Relaxed point defects in GeSb4Se7 (P-3m1)

Each is one defect in a periodic cell, named by the atoms that it adds and removes. Nearby atoms may have rearranged, and its site needn't be the most stable one. Unless it was free, the lattice is the bulk crystal's, which may come from another functional.

Sb in place of one Se atom (Ge7Sb29Se48, charge -1), loosely relaxed in r2SCAN+rVV10:
84
Lattice="8.0353 6.9587 0 10.0441 -3.4794 0 2.0088 3.4794 -22.5922" pbc="T T T"
Ge 12.052 0.003 -22.582
Ge 6.023 3.476 -22.587
Ge 10.045 3.484 -22.585
Ge 14.06 3.484 -22.588
Ge 8.034 6.959 -22.59
Se 10.035 1.162 -21.009
Se 4.01 4.641 -21.01
Se 8.027 4.646 -21.007
Se 12.041 4.637 -21.01
Se 16.066 4.642 -21.011
Se 10.039 8.115 -21.008
Se 14.051 8.123 -21.013
Sb 4.008 2.32 -19.1
Sb 8.023 2.323 -19.102
Sb 12.037 2.322 -19.1
Sb 6.011 5.802 -19.101
Sb 10.033 5.804 -19.101
Sb 14.051 5.804 -19.104
Sb 18.069 5.802 -19.103
Se 12.02 -0.002 -17.561
Se 5.991 3.482 -17.558
Se 10.005 3.473 -17.563
Se 14.024 3.488 -17.563
Se 8.003 6.958 -17.56
Se 12.025 6.959 -17.557
Se 16.037 6.959 -17.563
Se 12.037 4.628 -14.75
Se 16.107 4.652 -14.751
Se 10.085 1.147 -14.742
Se 6.066 1.172 -14.734
Se 14.083 1.195 -14.741
Se 8.058 4.633 -14.749
Se 10.084 8.115 -14.741
Sb 8.016 2.348 -13.158
Sb 12.053 2.332 -13.19
Sb 6.001 5.803 -13.199
Sb 10.069 5.777 -13.206
Sb 14.106 5.825 -13.165
Sb 18.098 5.828 -13.198
Sb 4.013 2.308 -13.143
Se 8.003 -0.04 -11.376
Se 6.059 3.48 -11.369
Se 12.052 7.001 -11.369
Se 12.054 0.004 -11.326
Se 10.057 3.482 -11.306
Se 14.062 3.491 -11.324
Se 8.035 6.956 -11.29
Sb 2.008 1.172 -9.496
Sb 6.025 1.162 -9.473
Sb 8.041 4.637 -9.491
Sb 16.064 4.639 -9.49
Sb 10.063 1.173 -9.295
Sb 14.047 1.18 -9.322
Sb 12.046 4.613 -9.32
Se 10.023 -1.198 -7.884
Se 4.023 2.301 -7.887
Se 7.985 2.311 -7.878
Se 6.028 5.803 -7.884
Se 9.987 5.821 -7.897
Se 14.051 5.84 -7.882
Sb 12.037 2.322 -7.535
Se 4.048 -0.005 -5.036
Se 8.073 0 -5.035
Se 12.084 -0.038 -5.03
Se 6.056 3.484 -5.034
Se 10.055 3.489 -5.039
Se 14.12 3.496 -5.033
Se 8.069 6.958 -5.028
Sb 2.017 1.143 -3.473
Sb 6.037 1.156 -3.488
Sb 10.048 1.153 -3.488
Sb 14.076 1.152 -3.489
Sb 8.035 4.646 -3.483
Sb 12.066 4.644 -3.493
Sb 16.093 4.644 -3.48
Se 6.029 -1.16 -1.594
Se 10.06 -1.157 -1.581
Se 4.029 2.322 -1.591
Se 8.043 2.311 -1.589
Se 12.059 2.317 -1.586
Se 16.068 2.323 -1.586
Se 10.05 5.787 -1.58
Ge 10.047 3.484 -0.002
Ge 14.06 3.473 -0.01

Ge in place of one Se atom (Ge8Sb28Se48, charge -2), relaxed in r2SCAN+rVV10:
84
Lattice="8.0353 6.9587 0 10.0441 -3.4794 0 2.0088 3.4794 -22.5922" pbc="T T T"
Se 10.036 1.161 -21.022
Se 4.01 4.641 -21.024
Se 8.026 4.648 -21.018
Se 12.041 4.636 -21.021
Se 16.066 4.642 -21.026
Se 10.041 8.113 -21.021
Se 14.051 8.121 -21.028
Sb 4.01 2.319 -19.105
Sb 8.027 2.322 -19.109
Sb 12.038 2.323 -19.108
Sb 6.008 5.799 -19.11
Sb 10.031 5.807 -19.11
Sb 14.05 5.804 -19.116
Sb 18.07 5.801 -19.111
Se 12.02 -0.005 -17.568
Se 5.992 3.483 -17.562
Se 10.004 3.47 -17.568
Se 14.021 3.488 -17.569
Se 8.004 6.955 -17.566
Se 12.027 6.959 -17.562
Se 16.038 6.957 -17.571
Se 10.097 1.144 -14.728
Se 6.073 1.174 -14.728
Se 14.074 1.203 -14.725
Se 8.07 4.632 -14.733
Se 12.027 4.618 -14.737
Se 16.102 4.647 -14.745
Se 10.089 8.113 -14.729
Sb 12.054 2.332 -13.177
Sb 5.977 5.817 -13.175
Sb 10.074 5.753 -13.183
Sb 18.113 5.836 -13.185
Sb 4.006 2.286 -13.097
Sb 7.997 2.361 -13.121
Sb 14.132 5.836 -13.129
Se 8.015 -0.031 -11.355
Se 12.05 -0.019 -11.33
Se 6.037 3.487 -11.346
Se 10.046 3.49 -11.293
Se 14.075 3.502 -11.328
Se 8.034 6.955 -11.264
Se 12.062 6.987 -11.347
Sb 2.012 1.17 -9.491
Sb 6.023 1.161 -9.464
Sb 8.034 4.63 -9.492
Sb 16.061 4.649 -9.488
Sb 13.959 1.242 -9.171
Sb 12.038 4.511 -9.172
Sb 10.154 1.235 -9.142
Se 10.04 -1.203 -7.869
Se 4.019 2.307 -7.865
Se 7.994 2.32 -7.853
Se 16.056 2.337 -7.86
Se 9.974 5.802 -7.88
Se 14.059 5.836 -7.855
Ge 12.036 2.334 -7.485
Se 4.048 -0.001 -5.055
Se 8.072 0 -5.057
Se 12.083 -0.004 -5.088
Se 6.06 3.485 -5.054
Se 10.1 3.462 -5.105
Se 14.084 3.478 -5.093
Se 8.067 6.958 -5.052
Sb 2.017 1.164 -3.513
Sb 6.039 1.156 -3.497
Sb 10.055 1.156 -3.531
Sb 14.067 1.161 -3.535
Sb 8.052 4.638 -3.53
Sb 12.062 4.635 -3.536
Sb 16.078 4.631 -3.522
Se 6.034 -1.158 -1.61
Se 10.055 -1.163 -1.605
Se 4.026 2.321 -1.609
Se 8.043 2.311 -1.606
Se 12.06 2.317 -1.602
Se 16.075 2.318 -1.61
Se 10.05 5.792 -1.6
Ge 10.042 -3.474 -0.019
Ge 4.01 -0.001 -0.021
Ge 8.033 0.006 -0.016
Ge 12.04 0.003 -0.013
Ge 6.026 3.479 -0.015
Ge 10.05 3.495 -0.019
Ge 14.066 3.465 -0.03

Ge in place of one Se atom (Ge8Sb28Se48, charge -1, atomic moments summing to 0.6 μB), relaxed in r2SCAN+rVV10:
84
Lattice="8.0353 6.9587 0 10.0441 -3.4794 0 2.0088 3.4794 -22.5922" pbc="T T T"
Se 10.031 1.162 -21.032
Se 4.007 4.642 -21.032
Se 8.028 4.644 -21.025
Se 12.043 4.642 -21.03
Se 16.06 4.637 -21.03
Se 10.038 8.118 -21.03
Se 14.047 8.118 -21.037
Sb 4.009 2.319 -19.11
Sb 8.023 2.324 -19.109
Sb 12.038 2.322 -19.12
Sb 6.011 5.8 -19.111
Sb 10.03 5.803 -19.12
Sb 14.044 5.802 -19.114
Sb 18.065 5.801 -19.116
Se 12.021 0.001 -17.574
Se 5.994 3.479 -17.56
Se 10.006 3.474 -17.572
Se 14.019 3.482 -17.569
Se 7.997 6.957 -17.57
Se 12.019 6.957 -17.566
Se 16.041 6.955 -17.571
Se 6.069 1.152 -14.721
Se 10.11 1.164 -14.714
Se 14.081 1.188 -14.715
Se 8.085 4.644 -14.724
Se 12.052 4.615 -14.725
Se 16.097 4.647 -14.731
Se 10.087 8.118 -14.727
Sb 12.062 2.329 -13.164
Sb 10.076 5.745 -13.173
Sb 5.987 5.816 -13.17
Sb 18.133 5.837 -13.182
Sb 4.014 2.29 -13.111
Sb 8.01 2.358 -13.12
Sb 14.137 5.825 -13.125
Se 8.041 -0.016 -11.324
Se 12.056 -0.026 -11.322
Se 6.042 3.484 -11.33
Se 10.047 3.489 -11.299
Se 14.083 3.504 -11.315
Se 8.037 6.957 -11.253
Se 12.063 6.97 -11.305
Sb 2.029 1.177 -9.5
Sb 6.024 1.166 -9.467
Sb 8.046 4.624 -9.502
Sb 16.055 4.631 -9.494
Sb 13.984 1.226 -9.166
Sb 10.121 1.194 -9.11
Sb 12.046 4.549 -9.131
Se 10.026 -1.194 -7.862
Se 4.033 2.318 -7.857
Se 6.029 5.791 -7.855
Se 9.992 5.816 -7.87
Se 14.04 5.834 -7.852
Se 7.996 2.298 -7.843
Ge 12.045 2.321 -7.517
Se 4.039 0.004 -5.062
Se 8.058 -0.001 -5.06
Se 12.084 0.025 -5.102
Se 6.058 3.484 -5.056
Se 10.078 3.475 -5.092
Se 14.066 3.471 -5.101
Se 8.062 6.965 -5.062
Sb 2.016 1.157 -3.528
Sb 6.029 1.158 -3.497
Sb 10.049 1.164 -3.537
Sb 14.063 1.165 -3.533
Sb 8.028 4.64 -3.522
Sb 12.057 4.639 -3.534
Sb 16.084 4.645 -3.525
Se 6.032 -1.162 -1.618
Se 10.041 -1.164 -1.621
Se 4.017 2.319 -1.617
Se 8.035 2.318 -1.621
Se 12.052 2.318 -1.619
Se 16.071 2.319 -1.616
Se 10.05 5.809 -1.615
Ge 4.007 0.002 -0.024
Ge 8.027 0.002 -0.023
Ge 12.042 0.004 -0.02
Ge 6.024 3.481 -0.022
Ge 10.049 3.491 -0.026
Ge 14.061 3.473 -0.027
Ge 18.077 3.484 -0.03

Sb in place of one Ge atom (Ge15Sb65Se112, charge +1), relaxed in r2SCAN+rVV10:
192
Lattice="16.0705 0 0 8.0353 13.9175 0 0 0 22.5922" pbc="T T T"
Ge 8.033 0 -0.001
Sb 16.07 0.003 -0.001
Ge 18.099 3.517 0.003
Ge 12.052 6.959 -0.001
Ge 16.07 6.965 0.001
Ge 20.087 6.959 -0.001
Ge 10.067 10.403 -0.002
Ge 14.064 10.438 0.001
Ge 18.072 10.436 0.001
Se 2.042 1.178 1.605
Se 6.025 1.161 1.59
Se 10.034 1.161 1.589
Se 14.019 1.175 1.607
Se 4.016 4.639 1.589
Se 8.03 4.637 1.584
Se 12.042 4.638 1.589
Se 16.065 4.639 1.585
Se 6.022 8.111 1.589
Se 10.038 8.111 1.589
Se 14.054 8.115 1.587
Se 18.074 8.115 1.586
Se 8.029 11.554 1.609
Se 12.049 11.595 1.584
Se 16.064 11.596 1.585
Se 20.08 11.593 1.585
Sb 4.039 2.337 3.53
Sb 8.035 2.32 3.489
Sb 12.03 2.336 3.528
Sb 16.069 2.335 3.524
Sb 6.023 5.805 3.49
Sb 10.047 5.805 3.489
Sb 14.064 5.809 3.49
Sb 18.074 5.808 3.491
Sb 8.034 9.257 3.528
Sb 12.059 9.284 3.49
Sb 16.07 9.282 3.493
Sb 20.08 9.283 3.49
Sb 10.053 12.752 3.524
Sb 14.064 12.756 3.492
Sb 18.075 12.755 3.489
Sb 22.083 12.756 3.522
Se 6.025 3.481 5.049
Se 10.028 3.479 5.047
Se 14.049 3.48 5.045
Se 18.073 3.481 5.046
Se 8.025 6.945 5.048
Se 12.042 6.956 5.028
Se 16.06 6.958 5.032
Se 20.079 6.955 5.029
Se 10.036 10.429 5.046
Se 14.054 10.434 5.032
Se 18.067 10.433 5.032
Se 22.083 10.428 5.044
Se 12.049 13.915 5.045
Se 16.061 13.914 5.028
Se 20.069 13.914 5.045
Se 24.095 13.912 5.046
Se 2.016 1.163 7.868
Se 6.034 1.164 7.868
Se 10.05 1.164 7.868
Se 14.068 1.163 7.869
Se 4.025 4.643 7.868
Se 8.042 4.642 7.866
Se 12.058 4.643 7.868
Se 16.077 4.643 7.869
Se 6.032 8.121 7.869
Se 10.05 8.122 7.868
Se 14.067 8.122 7.867
Se 18.086 8.122 7.867
Se 8.041 11.601 7.869
Se 12.059 11.601 7.869
Se 16.077 11.602 7.867
Se 20.094 11.601 7.869
Sb 4.019 2.321 9.417
Sb 8.036 2.321 9.417
Sb 12.055 2.32 9.417
Sb 16.072 2.32 9.417
Sb 6.028 5.799 9.417
Sb 10.045 5.8 9.416
Sb 14.063 5.8 9.416
Sb 18.081 5.799 9.416
Sb 8.036 9.279 9.417
Sb 12.054 9.279 9.416
Sb 16.072 9.279 9.415
Sb 20.09 9.28 9.416
Sb 10.045 12.759 9.417
Sb 14.063 12.759 9.416
Sb 18.081 12.759 9.416
Sb 22.099 12.758 9.417
Se 0 0 11.295
Se 4.018 0 11.295
Se 8.035 0 11.295
Se 12.053 0 11.295
Se 2.009 3.48 11.295
Se 6.026 3.479 11.296
Se 10.044 3.48 11.295
Se 14.062 3.479 11.295
Se 4.017 6.959 11.295
Se 8.035 6.959 11.296
Se 12.053 6.959 11.295
Se 16.07 6.959 11.294
Se 6.026 10.438 11.295
Se 10.044 10.438 11.295
Se 14.061 10.438 11.294
Se 18.079 10.438 11.294
Sb 2.007 1.159 13.173
Sb 6.025 1.159 13.174
Sb 10.043 1.159 13.174
Sb 14.06 1.159 13.173
Sb 4.016 4.638 13.174
Sb 8.034 4.639 13.175
Sb 12.051 4.638 13.174
Sb 16.069 4.638 13.173
Sb 6.025 8.118 13.174
Sb 10.043 8.118 13.174
Sb 14.061 8.118 13.173
Sb 18.077 8.118 13.173
Sb 8.033 11.598 13.173
Sb 12.05 11.598 13.173
Sb 16.069 11.597 13.173
Sb 20.087 11.597 13.173
Se 4.011 2.317 14.72
Se 8.029 2.316 14.722
Se 12.046 2.316 14.721
Se 16.064 2.316 14.721
Se 6.019 5.796 14.722
Se 10.038 5.796 14.722
Se 14.056 5.796 14.721
Se 18.073 5.797 14.721
Se 8.029 9.275 14.72
Se 12.048 9.275 14.721
Se 16.064 9.275 14.724
Se 20.081 9.274 14.722
Se 10.037 12.755 14.721
Se 14.056 12.754 14.721
Se 18.072 12.754 14.722
Se 22.09 12.754 14.721
Se 0.007 0.007 17.542
Se 4.033 0.004 17.543
Se 12.053 0.004 17.544
Se 2.02 3.491 17.544
Se 14.067 3.491 17.543
Se 16.078 6.972 17.542
Se 6.03 10.437 17.542
Se 10.055 10.438 17.544
Se 14.076 10.439 17.541
Se 18.078 10.437 17.542
Se 8.042 0.004 17.56
Se 6.037 3.486 17.558
Se 10.05 3.485 17.557
Se 4.024 6.964 17.561
Se 8.043 6.961 17.557
Se 12.063 6.964 17.561
Sb 2.02 1.164 19.064
Sb 6.028 1.163 19.1
Sb 10.039 1.163 19.098
Sb 14.049 1.164 19.066
Sb 4.023 4.636 19.099
Sb 8.034 4.637 19.097
Sb 12.045 4.635 19.098
Sb 16.069 4.662 19.06
Sb 6.029 8.11 19.099
Sb 10.039 8.109 19.098
Sb 14.057 8.116 19.098
Sb 18.08 8.113 19.101
Sb 8.032 11.584 19.062
Sb 12.072 11.583 19.061
Sb 16.068 11.597 19.099
Sb 20.064 11.583 19.06
Se 4.023 2.325 21.004
Se 8.038 2.322 21.003
Se 12.054 2.325 21.004
Se 16.073 2.363 20.982
Se 6.029 5.804 21.003
Se 10.049 5.805 21.003
Se 14.067 5.808 21
Se 18.082 5.809 21.001
Se 8.039 9.281 21.004
Se 12.061 9.281 20.999
Se 16.073 9.282 21.005
Se 20.086 9.28 21
Se 10.085 12.743 20.982
Se 22.062 12.741 20.981
Se 14.069 12.758 21
Se 18.078 12.757 20.999
Ge 4.057 0.003 22.589
Ge 6.029 3.483 22.59
Ge 10.038 3.483 22.59
Ge 14.04 3.52 22.588
Ge 8.035 6.957 22.588
Ge 6.004 10.399 22.588
Ge 20.043 13.916 22.589

Ge in place of one Sb atom (Ge17Sb63Se112, charge -1), relaxed in r2SCAN+rVV10:
192
Lattice="16.0705 0 0 8.0353 13.9175 0 0 0 22.5922" pbc="T T T"
Ge 3.987 0.016 0.037
Ge 8.03 0.001 0.019
Ge 12.076 0.015 0.037
Ge 16.069 0.017 0.032
Ge 6.018 3.469 0.012
Ge 10.042 3.469 0.012
Ge 14.072 3.471 0.031
Ge 18.057 3.472 0.033
Ge 16.068 6.926 0.036
Ge 8.032 6.957 0.012
Ge 12.056 6.958 0.013
Ge 20.075 6.961 0.013
Ge 10.046 10.442 0.013
Ge 14.057 10.436 0.018
Ge 18.077 10.437 0.018
Ge 22.089 10.445 0.013
Se 1.99 1.162 1.583
Se 6.02 1.15 1.587
Se 10.033 1.151 1.588
Se 14.062 1.159 1.584
Se 4.003 4.632 1.591
Se 8.027 4.629 1.586
Se 12.049 4.631 1.591
Se 16.065 4.623 1.582
Se 6.014 8.116 1.587
Se 10.041 8.116 1.586
Se 14.055 8.119 1.588
Se 18.069 8.118 1.588
Se 8.028 11.599 1.591
Se 12.05 11.59 1.589
Se 16.063 11.594 1.604
Se 20.076 11.593 1.588
Sb 3.966 2.333 3.509
Sb 8.033 2.326 3.494
Sb 12.1 2.331 3.505
Ge 16.069 2.322 3.508
Sb 6.016 5.798 3.5
Sb 10.043 5.799 3.5
Sb 14.072 5.754 3.51
Sb 18.057 5.756 3.507
Sb 8.033 9.286 3.5
Sb 12.049 9.279 3.493
Sb 16.068 9.269 3.49
Sb 20.088 9.28 3.494
Sb 10.011 12.797 3.507
Sb 14.048 12.768 3.49
Sb 18.089 12.767 3.49
Sb 22.127 12.798 3.505
Se 3.987 0.007 5.042
Se 12.06 0.005 5.041
Se 16.06 0.053 4.993
Se 14.102 3.446 4.994
Se 18.015 3.444 4.993
Se 6.002 3.477 5.031
Se 10.041 3.477 5.029
Se 12.043 6.941 5.032
Se 16.056 6.932 5.042
Se 20.071 6.943 5.03
Se 8.022 6.953 5.035
Se 10.025 10.441 5.031
Se 14.048 10.431 5.029
Se 18.069 10.432 5.029
Se 22.092 10.439 5.03
Se 16.058 13.914 5.028
Se 2.013 1.165 7.867
Se 6.032 1.164 7.866
Se 10.049 1.164 7.867
Se 14.068 1.164 7.866
Se 4.022 4.642 7.866
Se 8.041 4.642 7.867
Se 12.058 4.643 7.867
Se 16.076 4.642 7.867
Se 6.032 8.123 7.866
Se 10.051 8.122 7.865
Se 14.066 8.122 7.866
Se 18.085 8.122 7.867
Se 8.041 11.602 7.866
Se 12.058 11.601 7.866
Se 16.076 11.602 7.868
Se 20.094 11.602 7.866
Sb 4.018 2.321 9.415
Sb 8.035 2.321 9.416
Sb 12.054 2.322 9.415
Sb 16.071 2.321 9.415
Sb 6.027 5.8 9.415
Sb 10.045 5.8 9.415
Sb 14.061 5.8 9.415
Sb 18.08 5.8 9.415
Sb 8.036 9.28 9.415
Sb 12.053 9.28 9.416
Sb 16.071 9.279 9.416
Sb 20.089 9.279 9.416
Sb 10.044 12.759 9.415
Sb 14.061 12.759 9.415
Sb 18.08 12.759 9.415
Sb 22.098 12.759 9.415
Se 0 0 11.296
Se 4.018 0 11.296
Se 8.035 0 11.296
Se 12.052 0 11.296
Se 2.009 3.48 11.295
Se 6.026 3.48 11.295
Se 10.044 3.48 11.295
Se 14.061 3.48 11.296
Se 4.017 6.959 11.295
Se 8.035 6.959 11.296
Se 12.053 6.959 11.295
Se 16.07 6.959 11.296
Se 6.026 10.438 11.295
Se 10.044 10.438 11.295
Se 14.062 10.439 11.296
Se 18.079 10.438 11.296
Sb 2.008 1.159 13.177
Sb 6.025 1.159 13.178
Sb 10.043 1.159 13.178
Sb 14.061 1.159 13.178
Sb 4.017 4.639 13.177
Sb 8.034 4.64 13.177
Sb 12.052 4.639 13.178
Sb 16.07 4.639 13.177
Sb 6.026 8.118 13.177
Sb 10.042 8.118 13.177
Sb 14.061 8.118 13.178
Sb 18.078 8.118 13.178
Sb 8.035 11.597 13.177
Sb 12.052 11.598 13.178
Sb 16.069 11.597 13.179
Sb 20.087 11.597 13.178
Se 4.011 2.316 14.726
Se 8.029 2.317 14.726
Se 12.047 2.317 14.727
Se 16.065 2.316 14.726
Se 6.02 5.796 14.726
Se 10.038 5.796 14.726
Se 14.056 5.795 14.727
Se 18.074 5.795 14.726
Se 8.029 9.275 14.726
Se 12.046 9.275 14.726
Se 16.064 9.275 14.726
Se 20.082 9.274 14.726
Se 10.038 12.755 14.726
Se 14.055 12.755 14.726
Se 18.074 12.755 14.726
Se 22.092 12.754 14.727
Se 0.006 0.001 17.577
Se 4.021 0.003 17.573
Se 8.04 0.007 17.574
Se 12.059 0.004 17.572
Se 2.014 3.484 17.577
Se 6.031 3.485 17.574
Se 10.047 3.486 17.574
Se 14.068 3.485 17.575
Se 4.024 6.962 17.575
Se 8.039 6.961 17.569
Se 12.058 6.961 17.574
Se 16.076 6.962 17.573
Se 6.035 10.438 17.576
Se 10.05 10.439 17.575
Se 14.064 10.441 17.576
Se 18.088 10.441 17.574
Sb 6.022 1.147 19.123
Sb 10.036 1.148 19.121
Sb 2.007 1.152 19.121
Sb 14.052 1.152 19.118
Sb 4.012 4.635 19.121
Sb 8.029 4.633 19.111
Sb 12.049 4.632 19.121
Sb 16.066 4.639 19.122
Sb 6.02 8.113 19.114
Sb 10.042 8.112 19.109
Sb 14.064 8.12 19.122
Sb 18.069 8.122 19.122
Sb 8.032 11.591 19.123
Sb 12.055 11.595 19.124
Sb 16.068 11.596 19.137
Sb 20.076 11.595 19.122
Se 4.02 2.322 21.014
Se 8.036 2.325 21.015
Se 12.053 2.324 21.014
Se 16.07 2.322 21.017
Se 6.027 5.802 21.019
Se 10.044 5.801 21.017
Se 14.06 5.801 21.014
Se 18.082 5.803 21.014
Se 8.037 9.28 21.018
Se 12.051 9.279 21.014
Se 16.071 9.286 21.006
Se 20.092 9.281 21.015
Se 10.043 12.759 21.014
Se 14.065 12.758 21.006
Se 18.077 12.759 21.005
Se 22.1 12.759 21.013
